Relaxed structures from a DFT study of Zr(CH3NCH2)(N(CH3)2)3 adsorbed on Si-terminated ZrSi2(021) (axes c < a < b)

They can include metastable forms and reference structures, such as a clean host or a free molecule. Learned potentials proposed many of the starting structures, and made any amorphous part.

A slab (C8H23N4Si60Zr31), relaxed in rev-vdW-DF2 with the first 50 atoms held:
126
Lattice="12.395 0 0 -1.3933 12.3164 0 0 0 27.5" pbc="T T F"
Si 7.082 2.377 6
Si 4.324 4.841 6
Si 1.566 7.304 6
Si 11.204 9.767 6
Si 8.446 12.23 6
Si 2.045 2.289 6.352
Si 11.682 4.753 6.352
Si 8.925 7.216 6.352
Si 6.167 9.679 6.352
Si 3.409 12.143 6.352
Zr 0.223 0.25 7.045
Zr 9.861 2.713 7.045
Zr 7.103 5.177 7.045
Zr 4.345 7.64 7.045
Zr 1.588 10.103 7.045
Zr 7.454 0.019 7.301
Zr 4.696 2.482 7.301
Zr 1.939 4.946 7.301
Zr -0.819 7.409 7.301
Zr 8.818 9.872 7.301
Si 2.875 0.443 7.993
Si 0.117 2.906 7.993
Si 9.754 5.369 7.993
Si 6.997 7.833 7.993
Si 4.239 10.296 7.993
Si 10.233 0.355 8.345
Si 7.476 2.818 8.345
Si 4.718 5.282 8.345
Si 1.96 7.745 8.345
Si -0.797 10.208 8.345
Si 5.992 1.158 9.291
Si 3.235 3.621 9.291
Si 0.477 6.085 9.291
Si 10.114 8.548 9.291
Si 7.357 11.011 9.291
Si 0.956 1.07 9.642
Si 10.593 3.533 9.642
Si 7.835 5.997 9.642
Si 5.078 8.46 9.642
Si 2.32 10.923 9.642
Zr 8.771 1.494 10.335
Zr 6.014 3.957 10.335
Zr 3.256 6.421 10.335
Zr 0.499 8.884 10.335
Zr 10.136 11.347 10.335
Zr 3.607 1.263 10.591
Zr 0.849 3.726 10.591
Zr 10.487 6.189 10.591
Zr 7.729 8.653 10.591
Zr 4.971 11.116 10.591
Si 11.429 1.712 11.274
Si 8.677 4.159 11.272
Si 5.926 6.616 11.276
Si 3.167 9.094 11.257
Si 0.404 11.561 11.277
Si 3.644 4.056 11.65
Si 0.868 6.485 11.619
Si 10.471 8.979 11.619
Si 7.747 11.469 11.647
Si 6.402 1.62 11.659
Si 2.157 2.41 12.581
Si 11.798 4.869 12.583
Si 9.032 7.34 12.61
Si 6.274 9.814 12.588
Si 3.543 12.289 12.587
Si 9.463 2.292 13.003
Si 6.706 4.738 13.032
Si 3.972 7.174 13.025
Si 1.21 9.681 13.04
Si 10.801 12.151 13.092
Zr -0.675 7.566 13.549
Zr 7.626 0.212 13.64
Zr 2.119 5.094 13.591
Zr 8.937 10.064 13.598
Zr 4.873 2.674 13.653
Zr 2.543 0.054 13.834
Zr 3.882 9.905 13.828
Zr -0.247 2.552 13.897
Zr 9.428 4.964 13.864
Zr 6.643 7.434 13.884
Si 1.984 7.778 14.386
Si -0.786 10.195 14.425
Si 10.32 0.579 14.536
Si 7.637 2.992 14.54
Si 4.866 5.425 14.551
Si 5.123 0.156 14.917
Si 2.341 2.621 14.911
Si 9.273 7.554 14.947
Si 6.453 10.008 14.926
Si -0.411 5.156 15.063
C 2.675 8.329 16.126
H 3.236 9.322 16.077
H 1.464 10.89 16.157
N -0.603 10.379 16.269
H 3.472 7.594 16.375
H 0.335 12.303 16.354
C 0.536 11.24 16.634
Zr -0.253 7.976 16.694
H 9.697 10.338 16.654
H 10.426 11.965 16.716
H 2.013 5.543 16.783
N -0.114 5.6 16.903
C 10.592 10.899 16.959
N 1.693 8.425 17.196
H 1.27 4.047 17.408
C 1.199 5.151 17.412
H 10.224 5.307 17.365
H 8.878 8.449 17.512
H 11.245 3.859 17.59
C 11.21 4.958 17.703
H 0.706 11.24 17.725
H 10.722 10.789 18.049
N 10.816 8.068 18.262
H 2.867 9.815 18.276
H 1.351 5.509 18.445
C 2.31 8.87 18.435
C 9.39 8.238 18.461
H 11.331 5.204 18.769
H 3.038 8.124 18.812
H 8.938 7.319 18.886
H 1.56 9.052 19.218
H 9.173 9.067 19.165
H 0.141 7.484 19.365
C 11.486 7.788 19.523
H 10.994 6.958 20.068
H -0.904 8.669 20.198

A slab (C8H23N4Si60Zr31), relaxed in rev-vdW-DF2 with the first 50 atoms held:
126
Lattice="12.395 0 0 -1.3933 12.3164 0 0 0 27.5" pbc="T T F"
Si 7.082 2.377 6
Si 4.324 4.841 6
Si 1.566 7.304 6
Si 11.204 9.767 6
Si 8.446 12.23 6
Si 2.045 2.289 6.352
Si 11.682 4.753 6.352
Si 8.925 7.216 6.352
Si 6.167 9.679 6.352
Si 3.409 12.143 6.352
Zr 0.223 0.25 7.045
Zr 9.861 2.713 7.045
Zr 7.103 5.177 7.045
Zr 4.345 7.64 7.045
Zr 1.588 10.103 7.045
Zr 7.454 0.019 7.301
Zr 4.696 2.482 7.301
Zr 1.939 4.946 7.301
Zr -0.819 7.409 7.301
Zr 8.818 9.872 7.301
Si 2.875 0.443 7.993
Si 0.117 2.906 7.993
Si 9.754 5.369 7.993
Si 6.997 7.833 7.993
Si 4.239 10.296 7.993
Si 10.233 0.355 8.345
Si 7.476 2.818 8.345
Si 4.718 5.282 8.345
Si 1.96 7.745 8.345
Si -0.797 10.208 8.345
Si 5.992 1.158 9.291
Si 3.235 3.621 9.291
Si 0.477 6.085 9.291
Si 10.114 8.548 9.291
Si 7.357 11.011 9.291
Si 0.956 1.07 9.642
Si 10.593 3.533 9.642
Si 7.835 5.997 9.642
Si 5.078 8.46 9.642
Si 2.32 10.923 9.642
Zr 8.771 1.494 10.335
Zr 6.014 3.957 10.335
Zr 3.256 6.421 10.335
Zr 0.499 8.884 10.335
Zr 10.136 11.347 10.335
Zr 3.607 1.263 10.591
Zr 0.849 3.726 10.591
Zr 10.487 6.189 10.591
Zr 7.729 8.653 10.591
Zr 4.971 11.116 10.591
Si 11.423 1.704 11.276
Si 8.673 4.163 11.273
Si 5.932 6.623 11.273
Si 3.17 9.09 11.277
Si 0.407 11.56 11.255
Si 3.647 4.061 11.648
Si 0.865 6.488 11.619
Si 10.468 8.98 11.62
Si 7.742 11.468 11.649
Si 6.406 1.618 11.659
Si 2.169 2.411 12.587
Si 11.792 4.871 12.603
Si 9.025 7.344 12.585
Si 6.274 9.804 12.58
Si 3.542 12.292 12.586
Si 9.471 2.27 13.033
Si 6.731 4.734 13.003
Si 1.208 9.679 13.039
Si 10.806 12.143 13.023
Si 3.979 7.171 13.099
Zr 4.87 2.675 13.641
Zr 2.117 5.085 13.598
Zr -0.685 7.567 13.553
Zr 8.944 10.071 13.589
Zr 7.626 0.217 13.653
Zr 2.529 0.044 13.825
Zr 3.889 9.923 13.83
Zr -0.236 2.509 13.883
Zr 9.391 5.001 13.867
Zr 6.683 7.431 13.897
Si 1.943 7.763 14.426
Si -0.765 10.23 14.38
Si 7.633 2.999 14.541
Si 4.932 5.391 14.537
Si 10.361 0.519 14.551
Si 5.096 0.179 14.917
Si 2.342 2.609 14.924
Si -0.408 5.133 14.936
Si 6.461 10.01 14.91
Si 9.282 7.563 15.072
C -0.31 10.981 16.12
H 0.639 11.61 16.096
H 2.375 10.07 16.193
N 2.068 7.962 16.283
H -1.115 11.722 16.323
H 3.891 9.088 16.384
H 3.766 6.704 16.645
H 2.182 5.87 16.68
Zr -0.348 8.046 16.709
C 2.814 9.177 16.664
H 9.421 10.05 16.73
C 2.707 6.8 16.946
N 9.663 7.938 16.903
N -0.204 10.032 17.221
H 9.454 5.873 17.372
H 8.009 9.194 17.406
C 9.114 9.221 17.387
H 11.467 4.866 17.599
H 8.015 6.859 17.729
C 9.121 6.85 17.747
H 2.792 9.335 17.757
H 2.666 6.929 18.039
N -0.151 6.715 18.265
H 9.481 9.43 18.407
C -0.426 5.306 18.472
C -0.065 10.733 18.487
H 0.893 11.289 18.54
H 0.512 4.738 18.637
H -0.878 11.474 18.608
H 9.467 6.971 18.787
H 0.867 8.303 19.243
H -0.113 10.043 19.341
H 11.325 5.147 19.36
C 0.482 7.29 19.444
H 1.345 6.68 19.777
H -0.221 7.36 20.299

A slab (C8H23N4Si60Zr31), relaxed in rev-vdW-DF2 with the first 50 atoms held:
126
Lattice="12.395 0 0 -1.3933 12.3164 0 0 0 27.5" pbc="T T F"
Si 7.082 2.377 6
Si 4.324 4.841 6
Si 1.566 7.304 6
Si 11.204 9.767 6
Si 8.446 12.23 6
Si 2.045 2.289 6.352
Si 11.682 4.753 6.352
Si 8.925 7.216 6.352
Si 6.167 9.679 6.352
Si 3.409 12.143 6.352
Zr 0.223 0.25 7.045
Zr 9.861 2.713 7.045
Zr 7.103 5.177 7.045
Zr 4.345 7.64 7.045
Zr 1.588 10.103 7.045
Zr 7.454 0.019 7.301
Zr 4.696 2.482 7.301
Zr 1.939 4.946 7.301
Zr -0.819 7.409 7.301
Zr 8.818 9.872 7.301
Si 2.875 0.443 7.993
Si 0.117 2.906 7.993
Si 9.754 5.369 7.993
Si 6.997 7.833 7.993
Si 4.239 10.296 7.993
Si 10.233 0.355 8.345
Si 7.476 2.818 8.345
Si 4.718 5.282 8.345
Si 1.96 7.745 8.345
Si -0.797 10.208 8.345
Si 5.992 1.158 9.291
Si 3.235 3.621 9.291
Si 0.477 6.085 9.291
Si 10.114 8.548 9.291
Si 7.357 11.011 9.291
Si 0.956 1.07 9.642
Si 10.593 3.533 9.642
Si 7.835 5.997 9.642
Si 5.078 8.46 9.642
Si 2.32 10.923 9.642
Zr 8.771 1.494 10.335
Zr 6.014 3.957 10.335
Zr 3.256 6.421 10.335
Zr 0.499 8.884 10.335
Zr 10.136 11.347 10.335
Zr 3.607 1.263 10.591
Zr 0.849 3.726 10.591
Zr 10.487 6.189 10.591
Zr 7.729 8.653 10.591
Zr 4.971 11.116 10.591
Si 11.428 1.692 11.276
Si 8.685 4.152 11.262
Si 5.942 6.641 11.278
Si 3.155 9.095 11.259
Si 0.396 11.552 11.269
Si 6.41 1.611 11.645
Si 3.611 4.04 11.623
Si 0.862 6.526 11.632
Si 10.51 9.005 11.657
Si 7.758 11.456 11.668
Si 2.157 2.413 12.595
Si 11.797 4.885 12.583
Si 9.043 7.35 12.585
Si 6.285 9.792 12.565
Si 3.526 12.297 12.556
Si 9.465 2.269 13.019
Si 6.758 4.713 13.048
Si 10.813 12.125 13.009
Si 4.002 7.237 13.101
Si 1.183 9.696 13.079
Zr 7.626 0.228 13.627
Zr 4.867 2.633 13.592
Zr 2.074 5.117 13.585
Zr -0.65 7.606 13.623
Zr 8.97 10.063 13.655
Zr 2.508 0.051 13.846
Zr 3.905 9.966 13.774
Zr -0.241 2.498 13.869
Zr 9.408 4.966 13.85
Zr 6.696 7.463 13.947
Si 4.765 5.289 14.311
Si 10.37 0.508 14.547
Si 7.635 2.947 14.547
Si 2.097 7.851 14.523
Si -0.699 10.391 14.538
Si 5.089 0.171 14.882
Si 2.358 2.646 14.932
Si -0.418 5.08 14.914
Si 9.314 7.556 14.901
Si 6.359 10.065 15.056
C 5.092 5.74 16.149
N 6.165 6.75 16.265
N 2.456 8.028 16.396
H 2.518 10.167 16.495
H 4.114 6.114 16.571
Zr 4.805 8.33 16.664
H 0.895 9.483 16.683
H 5.303 4.851 16.77
H 7.689 5.363 16.77
H 2.093 5.958 16.81
C 1.96 9.321 16.936
N 6.286 10.162 16.95
H 0.721 7.03 17.148
H 8.029 8.959 17.096
C 7.216 6.271 17.184
C 1.822 6.951 17.199
H 4.827 11.703 17.165
H 6.519 12.27 17.159
H 8.002 7.023 17.308
C 5.846 11.46 17.499
C 7.542 9.786 17.628
H 8.248 10.637 17.623
H 2.073 9.329 18.031
H 6.796 6.024 18.175
H 2.14 7.037 18.25
H 5.87 11.431 18.599
N 4.52 8.37 18.727
H 7.342 9.491 18.673
H 4.772 6.261 18.82
H 3.998 10.392 19.071
C 4.631 7.13 19.481
C 4.214 9.469 19.624
H 3.715 6.939 20.077
H 5.482 7.152 20.191
H 3.325 9.237 20.246
H 5.048 9.677 20.326

A slab (C8H23N4Si60Zr31), relaxed in rev-vdW-DF2 with the first 50 atoms held:
126
Lattice="12.395 0 0 -1.3933 12.3164 0 0 0 27.5" pbc="T T F"
Si 7.082 2.377 6
Si 4.324 4.841 6
Si 1.566 7.304 6
Si 11.204 9.767 6
Si 8.446 12.23 6
Si 2.045 2.289 6.352
Si 11.682 4.753 6.352
Si 8.925 7.216 6.352
Si 6.167 9.679 6.352
Si 3.409 12.143 6.352
Zr 0.223 0.25 7.045
Zr 9.861 2.713 7.045
Zr 7.103 5.177 7.045
Zr 4.345 7.64 7.045
Zr 1.588 10.103 7.045
Zr 7.454 0.019 7.301
Zr 4.696 2.482 7.301
Zr 1.939 4.946 7.301
Zr -0.819 7.409 7.301
Zr 8.818 9.872 7.301
Si 2.875 0.443 7.993
Si 0.117 2.906 7.993
Si 9.754 5.369 7.993
Si 6.997 7.833 7.993
Si 4.239 10.296 7.993
Si 10.233 0.355 8.345
Si 7.476 2.818 8.345
Si 4.718 5.282 8.345
Si 1.96 7.745 8.345
Si -0.797 10.208 8.345
Si 5.992 1.158 9.291
Si 3.235 3.621 9.291
Si 0.477 6.085 9.291
Si 10.114 8.548 9.291
Si 7.357 11.011 9.291
Si 0.956 1.07 9.642
Si 10.593 3.533 9.642
Si 7.835 5.997 9.642
Si 5.078 8.46 9.642
Si 2.32 10.923 9.642
Zr 8.771 1.494 10.335
Zr 6.014 3.957 10.335
Zr 3.256 6.421 10.335
Zr 0.499 8.884 10.335
Zr 10.136 11.347 10.335
Zr 3.607 1.263 10.591
Zr 0.849 3.726 10.591
Zr 10.487 6.189 10.591
Zr 7.729 8.653 10.591
Zr 4.971 11.116 10.591
Si 11.427 1.696 11.268
Si 8.674 4.155 11.268
Si 5.923 6.628 11.27
Si 3.18 9.105 11.292
Si 0.399 11.561 11.258
Si 0.862 6.516 11.634
Si 10.51 9.001 11.639
Si 6.386 1.592 11.663
Si 3.639 4.07 11.652
Si 7.747 11.459 11.661
Si 2.167 2.424 12.589
Si 11.807 4.891 12.603
Si 9.039 7.351 12.587
Si 6.282 9.812 12.594
Si 3.517 12.244 12.585
Si 9.458 2.271 13.005
Si 6.733 4.726 12.998
Si 1.187 9.695 13.018
Si 10.841 12.13 12.999
Si 3.975 7.206 13.107
Zr 4.868 2.676 13.627
Zr 2.111 5.117 13.623
Zr -0.69 7.603 13.596
Zr 9.012 10.07 13.614
Zr 7.61 0.213 13.653
Zr 2.524 0.053 13.847
Zr -0.242 2.508 13.86
Zr 9.402 4.966 13.862
Zr 6.659 7.449 13.869
Zr 3.964 9.938 13.993
Si 1.956 7.848 14.398
Si 10.38 0.504 14.482
Si 7.627 2.967 14.526
Si 4.912 5.376 14.5
Si -0.684 10.398 14.526
Si 2.334 2.638 14.924
Si -0.408 5.1 14.94
Si 9.243 7.543 14.923
Si 5.056 0.249 15.07
Si 6.624 10.035 15.071
H 1.436 9.533 16.147
H 4.5 7.2 16.21
C 2.108 8.656 16.172
N 3.478 9.073 16.445
H 8.294 0.217 16.928
N 5.113 0.46 17.006
H 1.742 7.962 16.954
C 4.265 7.963 16.977
N 6.836 10.403 17.016
Zr 4.602 10.707 17.033
H 8.485 11.763 17.001
H 6.761 1.799 17.068
H 3.119 1.166 17.291
H 5.176 2.566 17.285
H 1.885 11.714 17.258
H 5.24 8.312 17.365
H 7.227 8.337 17.352
C 7.449 11.691 17.383
C 5.773 1.667 17.529
C 3.767 0.326 17.602
H 8.622 9.403 17.586
C 7.531 9.32 17.737
H 3.732 7.479 17.816
H 7.47 11.812 18.48
H 5.879 1.604 18.625
H 3.84 0.303 18.701
H 7.312 9.373 18.818
H 2.59 9.097 18.998
N 4.201 10.458 19.064
H 5.644 11.945 19.523
C 3.186 9.662 19.726
C 4.92 11.279 20.022
H 2.49 10.303 20.306
H 3.63 8.942 20.444
H 4.233 11.925 20.607
H 5.488 10.665 20.751
